Relaxed structures from a DFT study of the aqueous equilibrium [Sn(C3H4N2)(H2O)3]²⁺ ⇌ [Sn(C3H4N2)(OH)(H2O)]⁺ + H2O + H⁺; ligand, in any protonation state: imidazole

They can include metastable forms and fragments. Learned potentials proposed many of the starting structures.

A dissolved species (3 C, 12 H, 2 N, 4 O and 1 Sn atoms, charge +2, singlet), relaxed in B3LYP-D4 in a continuum of water:
22
pbc="F F F"
Sn 0.208 1.477 -0.911
C 0.23 -2.364 1.346
C 0.852 -1.323 0.707
N -0.119 -0.454 0.238
C -1.302 -0.959 0.586
N -1.121 -2.108 1.254
H 0.622 -3.245 1.847
H 1.912 -1.142 0.556
H -2.275 -0.522 0.372
O 2.006 1.614 0.852
O 1.732 -0.106 -2.187
O -1.525 2.173 0.805
O -1.704 0.417 -2.209
H -1.868 -2.692 1.629
H 2.38 2.51 0.894
H 1.712 1.418 1.759
H 2.465 -0.474 -1.666
H 2.158 0.363 -2.924
H -1.33 1.909 1.72
H -1.62 3.14 0.835
H -1.854 0.88 -3.05
H -1.557 -0.512 -2.454

A dissolved species (3 C, 14 H, 2 N, 5 O and 1 Sn atoms, charge +2, singlet), relaxed in B3LYP-D4 in a continuum of water:
25
pbc="F F F"
Sn -0.227 1.139 -0.991
C 0.372 -2.426 1.603
C 0.104 -1.82 0.404
N 0.139 -0.448 0.59
C 0.421 -0.229 1.873
N 0.567 -1.404 2.507
H 0.44 -3.473 1.887
H -0.109 -2.258 -0.565
H 0.521 0.74 2.353
O 2.139 0.189 -1.605
O -2.616 0.156 -0.532
O 1.63 2.291 0.373
O -0.572 -0.948 -2.568
O -1.33 2.272 1.042
H 0.786 -1.512 3.497
H 2.191 -0.778 -1.533
H 2.38 0.383 -2.526
H -2.62 -0.812 -0.448
H -3.231 0.344 -1.259
H 1.638 3.252 0.227
H 2.46 1.969 -0.017
H -1.466 -0.928 -2.947
H 0.024 -0.888 -3.333
H -1.393 3.235 0.927
H -2.249 1.956 1.04

A dissolved species (3 C, 10 H, 2 N, 3 O and 1 Sn atoms, charge +2, singlet), relaxed in B3LYP-D4 in a continuum of water:
19
pbc="F F F"
Sn 0.64 -1.314 1.315
C -1.346 2.507 0.347
C -0.849 1.557 1.199
N -0.31 0.531 0.441
C -0.476 0.852 -0.841
N -1.098 2.038 -0.925
H -1.843 3.456 0.528
H -0.838 1.535 2.286
H -0.163 0.258 -1.696
O 1.079 -1.897 -0.883
O 2.633 0.04 0.779
O -1.521 -2.218 0.537
H -1.344 2.51 -1.795
H 0.648 -2.72 -1.176
H 2.025 -1.994 -1.094
H 2.658 0.445 -0.105
H 3.479 -0.43 0.875
H -1.788 -1.97 -0.364
H -1.587 -3.187 0.571

A dissolved species (3 C, 8 H, 2 N, 2 O and 1 Sn atoms, charge +2, singlet), relaxed in B3LYP-D4 in a continuum of water:
16
pbc="F F F"
Sn -1.762 1.331 0.171
C 0.906 -1.716 1.878
C -0.15 -0.846 1.902
N -0.203 -0.193 0.679
C 0.802 -0.659 -0.066
N 1.483 -1.577 0.633
H 1.292 -2.409 2.621
H -0.867 -0.642 2.694
H 1.043 -0.355 -1.083
O -0.002 2.547 -0.651
O -1.807 0.283 -1.871
H 0.621 2.109 -1.261
H -2.442 0.652 -2.511
H 2.297 -2.088 0.291
H -0.244 3.392 -1.072
H -0.968 0.171 -2.355

A dissolved species with 12 outer waters (3 C, 34 H, 2 N, 15 O and 1 Sn atoms, charge +2, singlet), relaxed in B3LYP-D4 in a continuum of water:
55
pbc="F F F"
Sn -1.259 -1.059 2.764
C -4.041 1.539 0.527
C -3.714 0.651 1.518
N -2.372 0.333 1.388
C -1.906 1.017 0.342
N -2.889 1.75 -0.197
H -4.978 2.032 0.281
H -4.331 0.224 2.305
H -0.888 0.99 -0.037
O -0.384 -2.051 0.885
O 0.584 0.35 2.227
O -3.154 -2.671 1.957
H -2.767 2.379 -1.021
H -0.642 -3.014 0.814
H 0.61 -1.973 0.827
H 1.335 -0.218 1.922
H 0.919 0.893 3.001
H -3.745 -2.263 1.304
H -2.709 -3.41 1.477
O 1.614 2.22 0.265
H 2.164 1.55 -0.211
H 1.08 1.676 0.879
O 5.28 0.39 -2.351
H 5.717 1.238 -2.168
H 5.918 -0.279 -2.057
O 0.348 2.671 -2.22
H 0.439 1.746 -2.544
H 0.703 2.63 -1.304
O 1.478 1.963 4.135
H 2.082 1.553 4.772
H 2.044 2.559 3.58
O 2.815 0.182 -1.137
H 3.698 0.246 -1.571
H 2.147 0.063 -1.853
O -1.882 -4.224 -2.051
H -1.229 -4.661 -2.62
H -1.642 -3.267 -2.068
O 2.842 3.539 2.355
H 2.505 3.1 1.535
H 3.801 3.402 2.342
O -1.248 -1.535 -1.743
H -0.994 -1.596 -0.794
H -2.071 -1.021 -1.752
O -2.252 3.418 -2.329
H -2.591 3.154 -3.197
H -1.29 3.164 -2.335
O -1.507 -4.431 0.614
H -1.173 -5.286 0.924
H -1.637 -4.506 -0.369
O 0.715 -0.012 -2.913
H 0.832 -0.296 -3.832
H -0.001 -0.584 -2.539
O 2.191 -1.402 0.921
H 2.916 -1.97 1.22
H 2.521 -0.892 0.131

A dissolved species with 12 outer waters (3 C, 38 H, 2 N, 17 O and 1 Sn atoms, charge +2, singlet), relaxed in B3LYP-D4 in a continuum of water:
61
pbc="F F F"
Sn 0.925 0.354 -0.876
C 0.199 -3.055 1.879
C 0.496 -2.523 0.65
N 0.544 -1.146 0.771
C 0.286 -0.859 2.046
N 0.073 -1.986 2.739
H 0.066 -4.082 2.207
H 0.672 -3.021 -0.298
H 0.252 0.133 2.486
O 3.027 -1.069 -1.047
O -1.799 -0.022 -1.171
O 2.611 1.196 0.865
O 0.329 -1.669 -2.465
O -0.242 1.976 0.778
H -0.211 -1.994 3.738
H 3.097 -1.485 -1.934
H 3.812 -0.482 -0.945
H -1.861 -0.088 -2.148
H -2.372 0.74 -0.926
H 2.413 2.123 1.069
H 3.516 1.187 0.468
H -0.232 -1.226 -3.137
H 1.146 -1.944 -2.934
H -0.597 2.647 0.151
H -1.037 1.587 1.216
O -1.413 -0.045 -3.907
H -2.032 -0.148 -4.646
H -1.092 0.886 -3.938
O 4.977 0.768 -0.418
H 5.313 1.391 -1.08
H 5.764 0.464 0.102
O -2.239 0.798 4.681
H -2.376 0.904 3.708
H -1.719 1.573 4.945
O -0.406 2.531 -3.601
H -0.496 3.135 -4.356
H 0.552 2.401 -3.502
O 2.829 -2.326 -3.518
H 3.133 -1.89 -4.33
H 3.103 -3.252 -3.607
O -1.278 3.639 -1.201
H -0.966 3.308 -2.077
H -1.198 4.604 -1.231
O -3.415 2.15 -0.39
H -2.774 2.83 -0.707
H -4.247 2.325 -0.854
O 7.047 -0.159 1.094
H 7.65 -0.742 0.606
H 7.621 0.536 1.455
O -2.529 0.921 1.956
H -3.068 1.436 1.32
H -2.628 -0.016 1.647
O -0.96 -1.568 5.309
H -1.401 -0.702 5.118
H -0.328 -1.378 6.019
O -2.83 -1.575 0.862
H -3.795 -1.672 0.704
H -2.467 -1.204 0.027
O -5.589 -1.832 0.523
H -5.844 -2.404 -0.218
H -6.012 -0.981 0.328

A dissolved species (3 C, 9 H, 2 N, 3 O and 1 Sn atoms, charge +1, singlet), relaxed in B3LYP-D4 in a continuum of water:
18
pbc="F F F"
Sn -1.373 0.983 -1.07
C 0.392 -2.039 1.655
C -0.648 -1.435 0.996
N -0.143 -0.386 0.249
C 1.172 -0.353 0.448
N 1.522 -1.339 1.292
H 0.427 -2.886 2.335
H -1.708 -1.675 1.005
H 1.868 0.354 0.005
O -1.474 2.147 1.224
O -0.455 -0.736 -2.75
O 0.401 2.023 -1.365
H -0.586 2.37 1.55
H 0.517 -0.754 -2.751
H 0.261 2.781 -1.954
H 2.472 -1.531 1.608
H -0.7 -0.52 -3.665
H -1.947 2.995 1.189

A dissolved species (3 C, 7 H, 2 N, 2 O and 1 Sn atoms, charge +1, singlet), relaxed in B3LYP-D4 in a continuum of water:
15
pbc="F F F"
Sn 1.888 1.297 -0.141
C -0.595 -2.277 0.676
C 0.525 -1.638 0.213
N 0.359 -0.276 0.397
C -0.833 -0.092 0.961
N -1.43 -1.282 1.14
H -0.867 -3.328 0.717
H 1.425 -2.051 -0.235
H -1.269 0.864 1.239
O 0.444 2.659 0.433
O 0.814 1.075 -2.256
H 0.819 3.551 0.508
H 1.203 1.622 -2.961
H -2.35 -1.419 1.557
H -0.134 1.296 -2.248

A dissolved species (3 C, 9 H, 2 N, 3 O and 1 Sn atoms, charge +1, singlet), relaxed in B3LYP-D4 in a continuum of water:
18
pbc="F F F"
Sn -2.014 -0.318 -0.001
C 1.903 1.764 0.098
C 0.533 1.715 0.144
N 0.137 0.397 0.019
C 1.237 -0.34 -0.101
N 2.318 0.458 -0.057
H 2.603 2.591 0.16
H -0.187 2.523 0.257
H 1.274 -1.42 -0.218
O -1.418 -0.361 2.504
O -1.542 -0.321 -2.528
O -1.202 -2.227 -0.089
H -1.605 0.568 -2.916
H -1.901 -2.896 -0.148
H -2.136 -0.731 3.043
H -0.653 -0.934 2.68
H -0.634 -0.61 -2.72
H 3.285 0.142 -0.126

A dissolved species (3 C, 7 H, 2 N, 2 O and 1 Sn atoms, charge +1, singlet), relaxed in B3LYP-D4 in a continuum of water:
15
pbc="F F F"
Sn 1.936 1.302 -0.22
C -0.547 -2.266 0.639
C 0.594 -1.631 0.223
N 0.408 -0.266 0.354
C -0.817 -0.076 0.838
N -1.415 -1.265 1.019
H -0.813 -3.318 0.699
H 1.523 -2.05 -0.157
H -1.277 0.884 1.059
O 0.627 2.647 0.637
O 0.629 1.536 -2.197
H 1.011 3.538 0.671
H -0.332 1.475 -2.052
H -2.359 -1.397 1.382
H 0.83 0.887 -2.895

A dissolved species with 12 outer waters (3 C, 33 H, 2 N, 15 O and 1 Sn atoms, charge +1, singlet), relaxed in B3LYP-D4 in a continuum of water:
54
pbc="F F F"
Sn -1.999 1.036 -1.153
C -1.05 -1.196 2.579
C -1.884 -0.511 1.73
N -1.178 -0.198 0.585
C 0.053 -0.68 0.737
N 0.16 -1.291 1.929
H -1.211 -1.619 3.567
H -2.925 -0.223 1.86
H 0.863 -0.598 0.019
O -0.865 2.824 0.296
O -2.128 -1.251 -2.124
O -0.124 0.982 -2.094
H -0.006 3.067 -0.13
H -1.211 -1.525 -2.358
H 0.526 1.621 -1.74
H 1.02 -1.735 2.297
H -2.628 -1.221 -2.982
H -1.343 3.664 0.514
O 2.637 -2.447 2.658
H 3.173 -1.803 2.131
H 3.044 -2.503 3.535
O 2.66 1.815 1.401
H 2.949 0.889 1.233
H 1.849 1.768 1.951
O -3.235 -3.585 -5.678
H -3.623 -4.307 -5.159
H -3.666 -3.651 -6.545
O 1.596 2.885 -0.827
H 2.119 3.633 -1.151
H 2.082 2.515 -0.04
O 2.752 -2.299 -1.089
H 2.401 -3.033 -0.534
H 1.986 -1.987 -1.629
O -2.057 5.078 1.228
H -3.022 5.023 1.294
H -1.724 4.944 2.151
O 0.178 2.14 2.729
H -0.269 2.279 1.855
H -0.264 1.371 3.122
O -3.487 -1.124 -4.464
H -4.429 -0.942 -4.321
H -3.459 -2.004 -4.912
O -0.884 4.541 3.664
H -1.494 4.379 4.4
H -0.495 3.658 3.453
O 3.686 -0.707 0.863
H 3.349 -1.227 0.079
H 4.644 -0.633 0.737
O 1.921 -4.275 0.708
H 0.957 -4.362 0.748
H 2.159 -3.74 1.5
O 0.618 -1.449 -2.617
H 0.832 -1.519 -3.559
H 0.444 -0.467 -2.447

A dissolved species with 12 outer waters (3 C, 31 H, 2 N, 14 O and 1 Sn atoms, charge +1, singlet), relaxed in B3LYP-D4 in a continuum of water:
51
pbc="F F F"
Sn 3.146 -1.253 -0.939
C 0.561 -3.377 2.027
C 1.326 -3.349 0.887
N 1.719 -2.044 0.657
C 1.21 -1.301 1.638
N 0.51 -2.076 2.479
H 0.062 -4.192 2.545
H 1.614 -4.162 0.225
H 1.331 -0.229 1.758
O 2.358 0.658 -0.552
O 1.451 -1.605 -2.37
H 2.765 1.079 0.241
H 0.525 -1.492 -1.992
H -0.001 -1.701 3.285
H 1.47 -0.989 -3.167
O -0.774 0.034 3.926
H -1.289 0.232 4.723
H -1.423 0.03 3.177
O -0.229 1.148 -0.079
H -0.46 1.793 -0.79
H 0.734 0.931 -0.246
O 1.324 0.149 -4.355
H 0.347 0.26 -4.324
H 1.67 0.939 -3.875
O 0.509 2.149 2.48
H 0.141 1.473 3.089
H 0.164 1.888 1.598
O -1.402 0.411 -3.78
H -1.442 -0.229 -3.03
H -2.194 0.255 -4.316
O -0.618 2.709 -2.338
H 0.347 2.674 -2.522
H -0.99 1.994 -2.899
O -0.987 -1.085 -1.523
H -0.786 -0.303 -0.954
H -1.496 -1.698 -0.937
O 3.171 1.88 1.843
H 2.24 1.958 2.171
H 3.596 1.247 2.44
O 2.106 2.207 -2.694
H 2.291 1.677 -1.864
H 2.845 2.822 -2.802
O -2.178 -0.022 1.609
H -3.006 0.508 1.524
H -1.522 0.414 1.022
O -2.391 -2.47 0.383
H -1.796 -3.089 0.834
H -2.355 -1.64 0.922
O -4.507 1.428 1.341
H -4.436 2.327 1.699
H -5.251 1.034 1.825

A dissolved species with 12 outer waters (3 C, 35 H, 2 N, 16 O and 1 Sn atoms, charge +1, singlet), relaxed in B3LYP-D4 in a continuum of water:
57
pbc="F F F"
Sn 1.588 1.215 0.341
C -0.128 1.146 4.439
C 0.662 1.656 3.442
N 0.529 0.855 2.323
C -0.316 -0.123 2.634
N -0.731 0.028 3.904
H -0.311 1.47 5.46
H 1.309 2.53 3.448
H -0.634 -0.93 1.981
O -0.568 2.765 -0.053
O 3.375 -0.639 -2.831
O 0.199 -0.163 -0.426
O 2.847 -0.745 1.095
H -1.384 -0.59 4.384
H -0.277 3.237 -0.881
H -1.238 2.125 -0.346
H 2.839 0.172 -2.953
H 2.719 -1.37 -2.771
H 0.174 -0.156 -1.405
H 2.322 -1.55 0.856
H 3.662 -0.783 0.524
O -3.509 1.487 1.767
H -2.945 2.273 1.975
H -4.349 1.856 1.456
O 1.451 -2.665 -2.598
H 1.322 -2.829 -1.629
H 1.565 -3.534 -3.01
O 0.47 3.845 -2.279
H 0.869 3.045 -2.706
H -0.15 4.2 -2.934
O 1.59 1.568 -3.356
H 1.79 1.753 -4.287
H 0.885 0.871 -3.377
O -1.809 3.597 2.249
H -1.275 3.42 1.439
H -1.24 3.316 2.984
O 4.931 -0.784 -0.62
H 4.397 -0.678 -1.452
H 5.48 0.012 -0.563
O -2.437 -0.303 -0.026
H -1.447 -0.195 -0.093
H -2.771 0.412 0.568
O -2.904 -2.512 1.49
H -2.746 -1.725 0.904
H -3.627 -3.001 1.07
O -2.834 -0.509 -2.713
H -3.315 -1.333 -2.88
H -2.802 -0.422 -1.726
O -0.143 -0.493 -3.279
H -1.115 -0.591 -3.132
H 0.278 -1.37 -3.14
O -0.632 -3.998 1.717
H -1.47 -3.471 1.662
H -0.363 -3.947 2.647
O 1.095 -2.595 0.098
H 0.494 -3.125 0.676
H 0.629 -1.726 -0.066
